Relaxed surfaces of Ag12Te (P4/nmm)

Miller indices refer to the conventional cell with roughly a = 4.2 Å, c = 27.6 Å. A slab's termination, or an adsorbate's site, needn't be the most stable one. Unless it was free, the lattice is the bulk crystal's, which may come from another functional.

A (115) slab (96 Ag and 8 Te atoms), relaxed in r2SCAN+rVV10 with the first 40 atoms held:
104
Lattice="5.8403 0 0 2.9201 31.7154 0 0 0 24.7193" pbc="T T F"
Ag 2.92 12.099 10.544
Ag 5.84 12.099 10.544
Ag 4.38 27.864 10.496
Ag 7.3 27.864 10.496
Te 1.46 9.58 10.882
Ag 2.92 25.42 10.873
Ag 5.84 25.42 10.873
Ag 2.92 7.12 11.251
Ag 5.84 7.12 11.251
Ag 4.38 22.977 11.251
Ag 7.3 22.978 11.251
Te 1.46 4.659 11.619
Ag 2.92 20.535 11.629
Ag 5.84 20.535 11.629
Ag 2.92 2.14 11.958
Ag 5.84 2.14 11.958
Ag 4.38 18.09 12.006
Ag 7.3 18.09 12.006
Ag 4.38 31.411 12.335
Ag 7.3 31.409 12.334
Ag 2.92 15.649 12.385
Ag 5.84 15.649 12.385
Ag 2.92 28.961 12.709
Ag 5.84 28.961 12.709
Ag 1.46 13.201 12.76
Ag 4.38 13.2 12.759
Ag 2.92 10.755 13.136
Ag 5.84 10.755 13.136
Ag 4.38 26.52 13.088
Ag 7.3 26.52 13.088
Te 4.38 8.236 13.474
Ag 2.92 24.076 13.465
Ag 5.84 24.076 13.465
Ag 2.92 5.775 13.843
Ag 5.84 5.775 13.843
Ag 4.38 21.633 13.843
Ag 7.3 21.633 13.843
Te 4.38 3.315 14.212
Ag 2.92 19.19 14.221
Ag 5.84 19.19 14.221
Ag 2.915 18.29 7.333
Ag 5.846 18.29 7.333
Ag 4.381 15.894 7.625
Ag 7.301 15.884 7.627
Ag 2.919 31.582 7.671
Ag 5.841 31.582 7.671
Ag 4.38 29.159 7.948
Ag 7.3 29.161 7.942
Ag 2.875 13.503 7.973
Ag 5.886 13.503 7.973
Te 4.381 11.168 8.071
Ag 2.919 26.732 8.296
Ag 5.841 26.732 8.297
Ag 2.974 8.652 8.749
Ag 5.789 8.655 8.748
Ag 4.38 24.309 8.673
Ag 7.3 24.314 8.664
Te 4.384 6.236 8.81
Ag 2.918 21.895 9.017
Ag 5.843 21.895 9.017
Ag 2.996 3.597 9.45
Ag 4.38 19.507 9.402
Ag 7.301 19.496 9.407
Ag 5.765 3.596 9.45
Ag 4.38 1.127 9.719
Ag 1.46 1.157 9.708
Ag 2.926 17.011 9.838
Ag 5.835 17.011 9.838
Ag 1.46 14.557 10.196
Ag 4.38 14.551 10.209
Ag 2.923 30.327 10.159
Ag 5.837 30.327 10.159
Ag 2.883 0.871 14.607
Ag 5.878 0.871 14.608
Ag 4.38 16.724 14.553
Ag 7.3 16.723 14.558
Ag 4.38 30.091 14.864
Ag 7.301 30.108 14.866
Ag 2.92 14.21 15.001
Ag 5.84 14.21 15.001
Ag 2.925 27.568 15.286
Ag 5.836 27.568 15.286
Ag 1.46 11.792 15.378
Ag 4.38 11.775 15.376
Ag 2.838 9.319 15.621
Ag 5.919 9.32 15.622
Ag 4.38 25.17 15.694
Ag 7.301 25.18 15.697
Ag 2.917 22.756 16.047
Ag 5.844 22.756 16.047
Ag 2.868 4.234 16.349
Te 1.457 6.648 16.273
Ag 5.891 4.231 16.351
Ag 4.38 20.337 16.415
Ag 7.3 20.332 16.421
Ag 2.924 17.912 16.769
Ag 5.836 17.912 16.769
Ag 1.46 15.489 17.049
Ag 4.38 15.487 17.045
Te 1.461 1.761 17.137
Ag 2.873 31.151 17.129
Ag 5.888 31.151 17.129
Ag 7.301 28.771 17.336
Ag 4.381 28.749 17.355

A (115) slab (96 Ag and 8 Te atoms), relaxed in r2SCAN+rVV10 with the first 40 atoms held:
104
Lattice="5.8403 0 0 2.9201 31.7154 0 0 0 24.4445" pbc="T T F"
Ag 2.92 17.477 10.219
Ag 5.84 17.477 10.219
Ag 2.92 30.797 10.548
Ag 5.84 30.797 10.548
Te 1.46 14.958 10.558
Ag 2.92 12.497 10.926
Ag 5.84 12.497 10.926
Ag 4.38 28.354 10.926
Ag 7.3 28.355 10.926
Te 1.46 10.036 11.295
Ag 2.92 25.912 11.304
Ag 5.84 25.912 11.304
Ag 2.92 7.517 11.633
Ag 5.84 7.517 11.633
Ag 4.38 23.468 11.681
Ag 7.3 23.468 11.681
Ag 1.46 5.072 12.01
Ag 4.38 5.071 12.009
Ag 2.92 21.026 12.06
Ag 5.84 21.026 12.06
Ag 2.92 2.623 12.385
Ag 5.84 2.623 12.385
Ag 4.38 18.577 12.434
Ag 7.3 18.579 12.435
Ag 1.46 0.182 12.763
Ag 4.38 0.182 12.763
Ag 2.92 16.132 12.811
Ag 5.84 16.132 12.811
Te 4.38 13.613 13.15
Ag 2.92 29.453 13.14
Ag 5.84 29.453 13.14
Ag 2.92 11.153 13.518
Ag 5.84 11.153 13.518
Ag 4.38 27.011 13.519
Ag 7.3 27.01 13.518
Te 4.38 8.692 13.887
Ag 2.92 24.568 13.896
Ag 5.84 24.568 13.896
Ag 2.92 6.173 14.225
Ag 5.84 6.173 14.225
Ag 2.92 5.227 7.348
Ag 5.841 5.227 7.347
Ag 7.301 21.244 7.412
Ag 4.38 21.261 7.402
Ag 1.46 2.805 7.632
Ag 4.381 2.808 7.627
Ag 2.873 18.863 7.646
Ag 5.888 18.863 7.646
Te 4.381 16.544 7.733
Ag 2.92 0.381 7.984
Ag 5.84 0.381 7.984
Ag 7.3 29.673 8.343
Ag 2.971 14.032 8.423
Ag 5.79 14.035 8.423
Ag 4.38 29.668 8.351
Te 4.383 11.62 8.487
Ag 2.918 27.247 8.722
Ag 5.843 27.247 8.723
Ag 2.998 8.972 9.131
Ag 5.764 8.972 9.131
Ag 4.38 24.836 9.07
Ag 7.3 24.826 9.068
Ag 1.46 6.53 9.383
Ag 4.381 6.501 9.392
Ag 2.925 22.442 9.471
Ag 5.836 22.442 9.471
Ag 2.919 3.986 9.837
Ag 5.841 3.986 9.837
Ag 4.38 19.936 9.902
Ag 7.3 19.935 9.894
Ag 1.46 1.529 10.189
Ag 4.38 1.523 10.19
Ag 4.38 22.12 14.255
Ag 7.3 22.126 14.254
Ag 1.46 3.714 14.543
Ag 4.38 3.715 14.551
Ag 2.921 19.663 14.608
Ag 5.839 19.663 14.608
Ag 2.915 1.207 14.973
Ag 5.845 1.207 14.973
Ag 4.38 17.12 15.062
Ag 7.3 17.148 15.053
Ag 2.842 14.677 15.313
Ag 5.917 14.677 15.313
Ag 4.38 30.528 15.375
Ag 7.3 30.538 15.376
Ag 2.917 28.118 15.722
Ag 5.843 28.118 15.722
Ag 2.869 9.618 16.021
Ag 5.89 9.615 16.022
Te 1.457 12.029 15.958
Ag 4.38 25.696 16.093
Ag 7.3 25.692 16.101
Ag 2.92 23.268 16.46
Ag 5.84 23.269 16.461
Te 1.46 7.105 16.711
Ag 2.967 4.786 16.799
Ag 5.793 4.786 16.799
Ag 4.38 20.844 16.813
Ag 7.3 20.842 16.817
Ag 1.46 2.388 17.043
Ag 4.38 2.406 17.033
Ag 2.92 18.422 17.097
Ag 5.84 18.422 17.097

A (112) slab (96 Ag and 8 Te atoms), relaxed in r2SCAN+rVV10 with the first 37 atoms held:
104
Lattice="5.8403 0 0 0 28.754 0 0 0 25.623" pbc="T T F"
Ag 0 28.334 10.869
Ag 2.92 28.334 10.869
Ag 1.46 22.178 11.083
Ag 4.38 22.178 11.083
Ag 0 16.014 11.296
Ag 2.92 16.014 11.296
Te 4.38 9.735 11.485
Ag 0 3.486 11.68
Ag 2.92 3.486 11.68
Ag 1.46 26.085 11.894
Ag 4.38 26.085 11.894
Ag 0 19.93 12.108
Ag 2.92 19.93 12.108
Te 1.46 13.681 12.303
Ag 0 7.402 12.492
Ag 2.92 7.402 12.492
Ag 1.46 1.238 12.705
Ag 4.38 1.238 12.705
Ag 0 23.836 12.919
Ag 2.92 23.836 12.919
Ag 1.46 17.675 13.132
Ag 4.38 17.673 13.131
Ag 0 11.411 13.324
Ag 2.92 11.411 13.324
Ag 1.46 5.148 13.516
Ag 4.38 5.15 13.516
Ag 0 27.741 13.729
Ag 2.92 27.741 13.729
Ag 1.46 21.584 13.943
Ag 4.38 21.584 13.943
Ag 0 15.421 14.155
Ag 2.92 15.421 14.155
Te 1.46 9.142 14.344
Ag 0 2.893 14.539
Ag 2.92 2.893 14.539
Ag 1.46 25.492 14.753
Ag 4.38 25.492 14.753
Ag 2.922 24.991 7.322
Ag 5.838 24.991 7.322
Ag 1.46 18.844 7.59
Ag 4.38 18.853 7.571
Ag 1.46 6.199 7.915
Ag 4.38 6.211 7.916
Ag 2.921 0.18 8.088
Ag 5.839 0.18 8.088
Ag 1.46 22.746 8.218
Ag 4.38 22.747 8.208
Te 1.46 10.265 8.339
Ag 0.042 16.611 8.48
Ag 2.878 16.611 8.48
Ag 0.002 4.001 8.828
Ag 2.918 4.001 8.828
Ag 1.46 26.7 9.008
Ag 4.38 26.703 9.008
Te 4.38 14.316 9.065
Ag 2.923 20.568 9.242
Ag 5.838 20.568 9.242
Ag 0.004 8.041 9.469
Ag 2.916 8.041 9.469
Ag 1.46 1.83 9.838
Ag 4.38 1.839 9.833
Ag 0.006 12.014 10.052
Ag 2.914 12.014 10.052
Ag 0 24.433 10.085
Ag 2.92 24.433 10.085
Ag 1.46 18.272 10.326
Ag 4.38 18.291 10.324
Ag 1.46 5.756 10.674
Ag 4.38 5.778 10.666
Ag 1.46 9.757 11.306
Ag 4.38 13.684 12.119
Ag 2.924 19.324 14.94
Ag 5.837 19.324 14.94
Ag 2.967 6.909 15.342
Ag 5.793 6.909 15.342
Te 4.38 12.753 15.272
Ag 1.46 0.648 15.538
Ag 4.38 0.649 15.538
Ag 0.001 23.211 15.801
Ag 2.919 23.211 15.801
Ag 1.46 17.015 16.011
Ag 4.38 16.97 16.032
Ag 1.46 4.552 16.333
Ag 4.38 4.563 16.325
Ag 0 27.133 16.622
Ag 2.92 27.133 16.622
Ag 0.045 10.833 16.833
Ag 2.875 10.833 16.833
Ag 1.46 21.012 16.808
Ag 4.38 21.016 16.806
Ag 0.053 14.685 16.907
Ag 2.867 14.685 16.907
Ag 2.924 2.379 17.393
Ag 5.837 2.379 17.393
Te 4.38 8.466 17.522
Ag 1.46 24.886 17.524
Ag 4.38 24.887 17.528
Ag 2.924 18.748 17.67
Ag 5.837 18.748 17.67
Ag 0.067 6.182 18.065
Ag 2.854 6.182 18.065
Ag 1.46 0.129 18.28
Ag 4.38 0.123 18.29
Te 1.46 12.743 18.362

A (102) slab (72 Ag and 6 Te atoms), relaxed in r2SCAN+rVV10 with the first 28 atoms held:
78
Lattice="4.1297 0 0 0 29.3411 0 0 0 26.2586" pbc="T T F"
Ag 2.065 6.672 11.133
Ag 0 21.443 11.163
Ag 2.065 0.342 11.428
Ag 0 15.113 11.457
Ag 2.065 23.359 11.725
Ag 0 2.254 11.989
Ag 2.065 17.029 12.02
Ag 2.065 10.602 12.286
Ag 0 25.273 12.286
Ag 2.065 4.173 12.552
Ag 0 18.95 12.583
Ag 2.065 27.186 12.847
Te 0 12.535 12.853
Ag 0 6.091 13.115
Ag 2.065 20.862 13.144
Ag 2.065 14.532 13.439
Ag 0 29.102 13.409
Te 2.065 8.087 13.7
Ag 0 22.777 13.706
Ag 2.065 1.673 13.97
Ag 0 16.449 14.001
Ag 0 10.021 14.267
Ag 2.065 24.691 14.267
Ag 0 3.594 14.534
Ag 2.065 18.368 14.564
Ag 0 26.605 14.829
Ag 2.065 5.51 15.096
Ag 0 20.281 15.125
Ag 0 22.652 7.352
Ag 2.065 1.519 7.61
Ag 0 16.444 7.628
Ag 2.065 24.531 7.858
Ag 0 3.411 8.124
Ag 2.065 18.256 8.132
Ag 0 26.414 8.371
Te 0 13.713 8.646
Ag 0 20.094 8.597
Ag 2.065 5.278 8.68
Ag 2.065 28.297 8.856
Ag 2.065 21.964 9.136
Ag 0 7.229 9.288
Ag 0 0.844 9.393
Te 2.065 9.254 9.528
Ag 2.065 15.688 9.459
Ag 0 23.939 9.788
Ag 2.065 2.798 10.052
Ag 0 11.09 10.094
Ag 0 17.65 10.092
Ag 2.065 25.871 10.333
Ag 0 4.744 10.609
Ag 2.065 13.09 10.62
Ag 2.065 19.558 10.628
Ag 0 27.777 10.873
Ag 0 13.81 15.388
Ag 2.065 28.508 15.389
Ag 2.065 22.183 15.666
Ag 0 1.057 15.918
Ag 0 7.522 15.943
Ag 2.065 15.842 15.902
Ag 0 24.119 16.205
Ag 2.065 9.534 16.378
Ag 2.065 2.984 16.453
Ag 0 17.867 16.574
Ag 2.065 26.084 16.855
Ag 0 4.935 17.098
Te 0 11.311 17.113
Ag 2.065 19.752 17.14
Ag 2.065 13.331 17.222
Ag 0 27.975 17.409
Ag 0 21.647 17.619
Ag 0 15.283 17.784
Ag 2.065 0.502 17.891
Te 2.065 6.906 17.938
Ag 2.065 23.525 18.144
Ag 2.065 17.137 18.322
Ag 0 2.35 18.402
Ag 0 25.411 18.642
Ag 2.065 4.179 18.924

A (112) slab (96 Ag and 8 Te atoms), relaxed in r2SCAN+rVV10 with the first 38 atoms held:
104
Lattice="5.8403 0 0 0 28.754 0 0 0 25.837" pbc="T T F"
Ag 0 17.201 10.891
Ag 2.92 17.201 10.891
Te 4.38 10.921 11.08
Ag 0 4.673 11.275
Ag 2.92 4.673 11.275
Ag 1.46 27.271 11.489
Ag 4.38 27.272 11.489
Ag 0 21.116 11.703
Ag 2.92 21.116 11.703
Te 1.46 14.867 11.898
Ag 0 8.588 12.087
Ag 2.92 8.588 12.087
Ag 1.46 2.425 12.299
Ag 4.38 2.425 12.299
Ag 0 25.022 12.513
Ag 2.92 25.022 12.513
Ag 1.46 18.861 12.727
Ag 4.38 18.859 12.726
Ag 0 12.598 12.919
Ag 2.92 12.598 12.919
Ag 1.46 6.334 13.11
Ag 4.38 6.336 13.111
Ag 0 0.173 13.324
Ag 2.92 0.173 13.324
Ag 1.46 22.771 13.538
Ag 4.38 22.771 13.538
Ag 0 16.608 13.75
Ag 2.92 16.608 13.75
Te 1.46 10.328 13.939
Ag 0 4.079 14.134
Ag 2.92 4.079 14.134
Ag 1.46 26.678 14.348
Ag 4.38 26.678 14.348
Ag 0 20.523 14.562
Ag 2.92 20.523 14.562
Te 4.38 14.274 14.757
Ag 0 7.995 14.946
Ag 2.92 7.995 14.946
Ag 1.46 7.386 7.511
Ag 4.38 7.402 7.519
Ag 2.923 1.333 7.735
Ag 5.836 1.333 7.735
Ag 4.379 23.937 7.946
Te 1.458 11.493 7.993
Ag 1.459 23.933 7.957
Ag 0.063 17.872 8.158
Ag 2.852 17.868 8.159
Ag 0.002 5.185 8.423
Ag 2.918 5.185 8.423
Ag 1.459 27.836 8.626
Ag 4.38 27.835 8.62
Te 4.38 15.583 8.781
Ag 2.922 21.68 8.829
Ag 5.836 21.679 8.828
Ag 0.006 9.237 9.057
Ag 2.915 9.239 9.055
Ag 1.46 3.013 9.444
Ag 4.38 3.029 9.439
Ag 2.921 25.643 9.642
Ag 5.839 25.644 9.642
Ag 0.013 13.294 9.713
Ag 2.912 13.291 9.702
Ag 1.459 19.52 9.872
Ag 4.379 19.5 9.883
Ag 1.46 6.946 10.268
Ag 4.38 6.962 10.257
Ag 2.922 0.757 10.495
Ag 5.838 0.757 10.495
Ag 1.46 23.359 10.701
Ag 4.38 23.363 10.704
Ag 1.461 10.972 10.883
Ag 1.459 14.223 14.954
Ag 1.46 1.836 15.136
Ag 4.38 1.833 15.133
Ag 2.923 24.438 15.342
Ag 5.838 24.438 15.342
Ag 1.46 18.249 15.569
Ag 4.381 18.233 15.58
Ag 1.461 5.675 15.965
Ag 4.382 5.695 15.954
Ag 0.008 11.905 16.135
Ag 2.908 11.901 16.125
Ag 0 28.306 16.195
Ag 2.922 28.306 16.195
Ag 1.46 22.182 16.393
Ag 4.381 22.166 16.398
Ag 0.005 15.956 16.782
Ag 2.914 15.958 16.78
Ag 2.925 3.516 17.009
Ag 5.838 3.516 17.008
Te 4.381 9.612 17.056
Ag 1.461 26.113 17.211
Ag 4.381 26.115 17.217
Ag 0.002 20.01 17.414
Ag 2.918 20.01 17.414
Ag 0.068 7.327 17.678
Ag 2.857 7.323 17.68
Te 1.462 13.703 17.844
Ag 1.461 1.263 17.88
Ag 4.381 1.259 17.891
Ag 2.924 23.862 18.102
Ag 5.838 23.862 18.102
Ag 1.46 17.81 18.326
Ag 4.38 17.794 18.318

A (102) slab (72 Ag and 6 Te atoms), relaxed in r2SCAN+rVV10 with the first 30 atoms held:
78
Lattice="4.1297 0 0 0 29.3411 0 0 0 26.0227" pbc="T T F"
Ag 2.065 8.997 10.868
Ag 0 23.768 10.897
Ag 2.065 2.667 11.163
Ag 0 17.438 11.192
Ag 2.065 25.684 11.459
Ag 0 4.579 11.724
Ag 2.065 19.354 11.754
Ag 2.065 12.927 12.021
Ag 0 27.598 12.021
Ag 2.065 6.498 12.287
Ag 0 21.275 12.318
Ag 2.065 0.17 12.582
Te 0 14.86 12.588
Ag 0 8.416 12.849
Ag 2.065 23.187 12.879
Ag 0 2.086 13.144
Ag 2.065 16.856 13.173
Te 2.065 10.412 13.435
Ag 0 25.102 13.441
Ag 2.065 3.998 13.705
Ag 0 18.774 13.736
Ag 0 12.346 14.002
Ag 2.065 27.016 14.002
Ag 0 5.919 14.269
Ag 2.065 20.693 14.299
Ag 0 28.93 14.563
Ag 2.065 7.835 14.831
Ag 0 22.606 14.86
Ag 2.065 1.504 15.125
Ag 0 16.275 15.155
Ag 2.065 3.839 7.345
Ag 0 18.746 7.366
Ag 2.065 26.867 7.649
Ag 0 5.733 7.861
Ag 2.065 20.581 7.883
Ag 0 28.74 8.134
Ag 2.065 7.604 8.418
Te 0 16.009 8.362
Ag 0 22.438 8.39
Ag 2.065 1.278 8.602
Ag 2.065 24.304 8.881
Ag 0 9.558 9.03
Ag 0 3.164 9.128
Te 2.065 11.575 9.229
Ag 2.065 18.001 9.194
Ag 0 26.194 9.437
Ag 2.065 5.122 9.786
Ag 0 19.957 9.829
Ag 0 13.394 9.875
Ag 2.065 28.176 10.08
Ag 0 7.066 10.344
Ag 2.065 15.41 10.345
Ag 2.065 21.882 10.366
Ag 0 0.76 10.619
Ag 2.065 24.513 15.403
Ag 0 3.39 15.657
Ag 0 9.863 15.678
Ag 2.065 18.206 15.678
Ag 0 26.437 15.943
Ag 2.065 11.878 16.148
Ag 2.065 5.315 16.194
Ag 0 20.151 16.237
Ag 2.065 28.42 16.586
Ag 0 7.271 16.828
Te 0 13.697 16.794
Ag 2.065 22.108 16.894
Ag 2.065 15.714 16.992
Ag 0 0.968 17.142
Ag 0 23.995 17.421
Ag 2.065 2.835 17.633
Ag 0 17.669 17.605
Te 2.065 9.263 17.661
Ag 2.065 25.874 17.888
Ag 0 4.691 18.14
Ag 2.065 19.54 18.162
Ag 0 27.747 18.374
Ag 2.065 6.527 18.657
Ag 0 21.433 18.677

A (114) slab (96 Ag and 8 Te atoms), relaxed in r2SCAN+rVV10 with the first 48 atoms held:
104
Lattice="5.8403 0 0 0 30.4815 0 0 0 27.6624" pbc="T T F"
Ag 1.46 24.327 11.427
Ag 4.38 24.327 11.426
Ag 0 13.428 11.647
Ag 2.92 13.428 11.647
Ag 1.46 2.339 11.789
Ag 4.38 2.34 11.789
Ag 0 21.925 12.011
Ag 2.92 21.925 12.011
Te 1.46 10.947 12.199
Ag 0 30.413 12.371
Ag 2.92 30.413 12.371
Ag 1.46 19.522 12.594
Ag 4.38 19.522 12.594
Ag 0 8.527 12.775
Ag 2.92 8.527 12.775
Ag 1.46 28.013 12.956
Ag 4.38 28.013 12.956
Ag 0 17.122 13.179
Ag 2.92 17.122 13.179
Te 1.46 6.106 13.352
Ag 0 25.61 13.539
Ag 2.92 25.61 13.539
Ag 1.46 14.715 13.762
Ag 4.38 14.713 13.761
Ag 0 3.625 13.903
Ag 2.92 3.625 13.903
Ag 1.46 23.208 14.124
Ag 4.38 23.208 14.124
Ag 0 12.309 14.344
Ag 2.92 12.309 14.344
Ag 1.46 1.221 14.487
Ag 4.38 1.22 14.486
Ag 0 20.806 14.708
Ag 2.92 20.806 14.708
Te 4.38 9.828 14.896
Ag 0 29.294 15.068
Ag 2.92 29.294 15.068
Ag 1.46 18.403 15.292
Ag 4.38 18.403 15.292
Ag 0 7.408 15.472
Ag 2.92 7.408 15.472
Ag 1.46 26.894 15.653
Ag 4.38 26.894 15.653
Ag 0 16.003 15.877
Ag 2.92 16.003 15.877
Te 4.38 4.987 16.049
Ag 0 24.491 16.237
Ag 2.92 24.491 16.237
Ag 1.46 21.692 7.324
Ag 4.38 21.691 7.323
Ag 0.004 19.321 7.828
Ag 2.916 19.321 7.828
Ag 1.46 16.956 8.421
Ag 4.38 16.967 8.414
Ag 1.46 25.441 8.798
Ag 4.38 25.438 8.802
Ag 0.04 14.615 8.964
Ag 2.881 14.615 8.964
Te 4.38 12.293 9.296
Ag 0.002 23.074 9.291
Ag 2.918 23.074 9.291
Ag 1.46 20.644 9.937
Ag 4.38 20.661 9.937
Ag 2.973 9.821 10.154
Ag 5.787 9.821 10.154
Ag 1.46 29.116 10.338
Ag 4.38 29.112 10.333
Te 4.38 7.423 10.432
Ag 2.928 18.247 10.511
Ag 5.833 18.247 10.511
Ag 0.002 26.748 10.813
Ag 2.918 26.748 10.813
Ag 1.46 15.84 11.097
Ag 4.38 15.842 11.111
Ag 2.999 4.798 11.315
Ag 5.761 4.798 11.315
Ag 4.38 13.577 16.446
Ag 1.46 13.588 16.451
Ag 0.043 2.593 16.631
Ag 2.877 2.593 16.631
Ag 0.078 11.136 16.938
Ag 2.843 11.136 16.938
Ag 1.46 22.07 16.854
Ag 4.38 22.069 16.854
Ag 1.46 0.135 17.132
Ag 4.38 0.151 17.142
Ag 0 19.703 17.325
Ag 2.92 19.703 17.325
Ag 0.005 28.192 17.708
Ag 2.916 28.192 17.708
Te 1.46 8.505 17.81
Ag 0.048 6.113 18.106
Ag 2.872 6.113 18.106
Ag 1.46 25.761 18.369
Ag 4.38 25.771 18.362
Ag 2.922 23.403 18.858
Ag 5.839 23.403 18.858
Te 1.46 3.708 19.055
Ag 2.96 1.373 19.281
Ag 5.801 1.373 19.281
Ag 1.46 29.502 19.817
Ag 4.38 29.513 19.806
Ag 2.924 27.14 20.328
Ag 5.836 27.14 20.328

A (111) slab (96 Ag and 8 Te atoms), relaxed in r2SCAN+rVV10 with the first 38 atoms held:
104
Lattice="5.8403 0 0 2.9201 28.3057 0 0 0 25.6067" pbc="T T F"
Ag 2.92 9.628 10.929
Ag 5.84 9.628 10.929
Ag 4.38 23.884 10.939
Ag 7.3 23.884 10.939
Ag 2.92 13.701 11.351
Ag 5.84 13.701 11.351
Ag 4.38 27.854 11.351
Ag 7.3 27.853 11.351
Ag 1.46 3.517 11.763
Ag 4.38 3.517 11.763
Ag 2.92 17.774 11.774
Ag 5.84 17.774 11.774
Ag 1.46 7.491 12.175
Ag 4.38 7.489 12.175
Ag 2.92 21.752 12.186
Ag 5.84 21.752 12.186
Te 4.38 11.546 12.595
Ag 2.92 25.719 12.598
Ag 5.84 25.719 12.598
Ag 2.92 1.381 13.009
Ag 5.84 1.381 13.009
Te 7.3 15.554 13.011
Ag 2.92 5.349 13.421
Ag 5.84 5.349 13.421
Ag 4.38 19.61 13.432
Ag 7.3 19.612 13.432
Ag 2.92 9.326 13.833
Ag 5.84 9.326 13.833
Ag 4.38 23.583 13.844
Ag 7.3 23.583 13.844
Ag 2.92 13.4 14.256
Ag 5.84 13.4 14.256
Ag 4.38 27.552 14.256
Ag 7.3 27.553 14.256
Ag 1.46 3.216 14.667
Ag 4.38 3.216 14.667
Ag 2.92 17.473 14.678
Ag 5.84 17.473 14.678
Te 7.3 17.396 6.493
Ag 2.92 1.98 7.356
Ag 5.84 1.98 7.356
Ag 4.38 20.242 7.726
Ag 7.3 20.174 7.701
Ag 2.92 6.038 7.764
Ag 5.84 6.038 7.764
Ag 2.833 15.36 7.913
Ag 5.927 15.36 7.913
Ag 4.38 24.184 8.121
Ag 7.3 24.186 8.113
Ag 2.947 10.496 8.389
Ag 5.813 10.496 8.389
Ag 7.3 28.124 8.443
Ag 4.38 28.127 8.457
Ag 4.38 3.872 8.846
Te 1.46 12.904 8.837
Ag 1.46 3.872 8.863
Ag 2.917 18.074 8.873
Ag 5.844 18.074 8.873
Ag 4.38 8.087 9.045
Ag 1.46 8.004 9.175
Ag 2.905 22.053 9.248
Ag 5.855 22.053 9.248
Ag 2.918 26.037 9.664
Ag 5.842 26.037 9.664
Ag 2.925 1.697 10.137
Ag 5.836 1.697 10.137
Te 4.38 15.849 10.157
Ag 2.93 5.72 10.53
Ag 5.83 5.72 10.53
Ag 4.38 19.918 10.541
Ag 7.3 19.93 10.561
Ag 4.38 7.171 15.045
Ag 1.46 7.182 15.066
Ag 2.91 21.381 15.077
Ag 5.851 21.381 15.077
Te 1.46 11.252 15.449
Ag 2.916 25.404 15.47
Ag 5.845 25.404 15.47
Ag 2.922 1.064 15.943
Ag 5.838 1.064 15.943
Ag 2.935 5.047 16.359
Ag 5.825 5.047 16.359
Ag 4.38 19.097 16.431
Ag 7.3 19.013 16.562
Ag 2.924 9.027 16.734
Ag 5.837 9.027 16.734
Ag 4.38 23.228 16.743
Te 4.38 14.196 16.77
Ag 7.3 23.228 16.761
Ag 4.38 27.279 17.15
Ag 2.893 16.605 17.218
Ag 5.867 16.605 17.218
Ag 7.3 27.282 17.164
Ag 1.46 2.917 17.486
Ag 4.38 2.915 17.493
Ag 3.007 11.741 17.694
Ag 5.753 11.741 17.694
Ag 2.92 21.063 17.843
Ag 5.841 21.063 17.843
Ag 1.46 6.859 17.88
Ag 4.38 6.927 17.905
Ag 2.92 25.12 18.25
Ag 5.84 25.12 18.25
Te 4.38 9.705 19.113

A (114) slab (96 Ag and 8 Te atoms), relaxed in r2SCAN+rVV10 with the first 38 atoms held:
104
Lattice="5.8403 0 0 0 30.4815 0 0 0 25.1886" pbc="T T F"
Te 1.46 15.423 10.669
Ag 0 4.408 10.841
Ag 2.92 4.408 10.841
Ag 1.46 23.998 11.065
Ag 4.38 23.998 11.065
Ag 0 13.003 11.246
Ag 2.92 13.003 11.246
Ag 1.46 2.008 11.426
Ag 4.38 2.008 11.426
Ag 0 21.598 11.65
Ag 2.92 21.598 11.65
Te 1.46 10.582 11.822
Ag 0 30.086 12.01
Ag 2.92 30.086 12.01
Ag 1.46 19.191 12.232
Ag 4.38 19.189 12.231
Ag 0 8.101 12.374
Ag 2.92 8.101 12.374
Ag 1.46 27.684 12.594
Ag 4.38 27.684 12.594
Ag 0 16.785 12.815
Ag 2.92 16.785 12.815
Ag 1.46 5.697 12.957
Ag 4.38 5.696 12.956
Ag 0 25.282 13.179
Ag 2.92 25.282 13.179
Te 4.38 14.304 13.366
Ag 0 3.289 13.539
Ag 2.92 3.289 13.539
Ag 1.46 22.879 13.762
Ag 4.38 22.879 13.762
Ag 0 11.884 13.943
Ag 2.92 11.884 13.943
Ag 1.46 0.889 14.124
Ag 4.38 0.889 14.124
Ag 0 20.479 14.347
Ag 2.92 20.479 14.347
Te 4.38 9.463 14.519
Ag 4.38 29.817 7.397
Te 4.38 16.784 7.522
Ag 0.072 19.098 7.576
Ag 2.848 19.098 7.576
Ag 1.46 7.899 7.789
Ag 4.38 7.887 7.791
Ag 0.004 27.46 7.879
Ag 2.916 27.46 7.879
Ag 2.923 5.489 8.2
Ag 5.837 5.489 8.2
Ag 1.46 25.08 8.408
Ag 4.38 25.071 8.402
Ag 2.979 14.434 8.58
Ag 5.782 14.434 8.58
Ag 1.46 3.122 8.746
Ag 4.38 3.098 8.727
Te 4.38 12.026 8.877
Ag 2.923 22.688 8.935
Ag 5.837 22.688 8.935
Ag 0.014 0.739 9.293
Ag 2.906 0.739 9.293
Ag 4.38 20.327 9.588
Ag 1.46 20.35 9.585
Ag 2.962 9.414 9.677
Ag 5.799 9.414 9.677
Ag 1.46 28.836 9.885
Ag 4.38 28.817 9.945
Ag 2.967 17.828 10.093
Ag 5.794 17.828 10.093
Ag 1.46 6.848 10.315
Ag 4.38 6.858 10.32
Ag 0.005 26.4 10.512
Ag 2.915 26.4 10.512
Ag 2.925 28.968 14.676
Ag 5.835 28.968 14.676
Ag 1.46 18.028 14.869
Ag 4.38 18.039 14.874
Ag 0.046 7.058 15.096
Ag 2.874 7.058 15.096
Ag 1.46 26.551 15.243
Ag 4.38 26.532 15.303
Ag 0.042 15.472 15.512
Ag 2.879 15.472 15.512
Ag 4.38 4.536 15.603
Ag 1.46 4.56 15.601
Ag 2.934 24.147 15.896
Ag 5.826 24.147 15.896
Ag 0.003 2.198 16.253
Ag 2.917 2.198 16.253
Te 1.46 12.861 16.312
Ag 4.38 21.764 16.442
Ag 1.46 21.788 16.462
Ag 0.059 10.452 16.608
Ag 2.861 10.452 16.608
Ag 1.46 30.297 16.787
Ag 4.38 30.288 16.781
Ag 0.003 19.397 16.988
Ag 2.917 19.397 16.988
Ag 2.924 27.908 17.309
Ag 5.836 27.908 17.309
Ag 1.46 17 17.398
Ag 4.38 16.987 17.399
Ag 2.992 5.789 17.613
Ag 5.769 5.789 17.613
Te 1.46 8.103 17.666
Ag 1.46 25.551 17.791
